Relaxed surfaces of ScNbSi (Pnma)

Miller indices refer to the conventional cell with roughly a = 7.1 Å, b = 3.6 Å, c = 8.4 Å. A slab's termination, or an adsorbate's site, needn't be the most stable one. Unless it was free, the lattice is the bulk crystal's, which may come from another functional.

A (211) slab (20 Nb, 20 Sc and 20 Si atoms, net moment 3.3 μB), relaxed in r2SCAN with the first 21 atoms held:
60
Lattice="9.2415 0 0 -2.9452 9.7607 0 0 0 26.4401" pbc="T T F"
Nb 1.589 5.857 11.128
Sc 1.463 2.76 11.238
Sc 4.834 1.928 11.283
Nb 1.762 8.592 11.393
Si 2.448 0.163 11.539
Si 7.069 0.172 11.53
Sc 4.611 7.185 11.675
Nb 6.21 4.61 12.327
Nb 7.855 2.423 12.632
Sc -2.732 9.608 13.284
Si 2.376 6.869 13.42
Si 6.996 6.86 13.429
Nb 0.117 8.201 13.566
Sc 3.361 4.272 13.721
Sc -0.01 5.105 13.676
Nb 3.235 1.176 13.831
Si 0.976 2.507 13.977
Si 5.596 2.516 13.969
Sc 3.138 9.53 14.114
Nb 4.737 6.954 14.765
Nb 6.383 4.767 15.071
Nb -2.752 9.594 7.577
Nb -1.473 7.712 7.929
Si 5.345 2.19 8.526
Si 0.864 2.174 8.564
Sc 0.264 4.871 8.579
Nb 3.102 3.589 8.773
Sc 3.021 0.467 8.902
Nb 3.186 6.174 8.985
Si 5.462 7.513 8.95
Si 0.978 7.606 9.018
Sc 3.339 9.356 8.976
Sc 6.035 4.787 9.341
Nb 7.715 2.256 9.752
Nb 0.097 -0.001 10.151
Sc -1.246 7.238 10.836
Si -0.786 4.47 10.995
Si 3.839 4.537 11.029
Sc 7.974 2.192 15.713
Si 0.957 9.244 15.862
Si 5.484 9.179 15.875
Nb 1.599 0.773 16.007
Sc 1.856 6.614 16.111
Sc -1.489 7.459 16.086
Nb 1.748 3.549 16.275
Si -0.49 4.856 16.358
Si 4.118 4.887 16.402
Sc 4.602 2.134 16.612
Nb 3.307 9.276 17.315
Nb 4.869 7.083 17.647
Sc 6.567 4.651 18.034
Si 6.928 1.836 18.308
Sc 9.195 0.092 18.415
Si 2.257 1.871 18.356
Nb 0.03 3.209 18.431
Sc 0.286 8.982 18.475
Nb 0.232 5.805 18.612
Sc 3.006 4.566 18.818
Si -1.96 7.26 18.838
Si 2.443 7.255 18.773
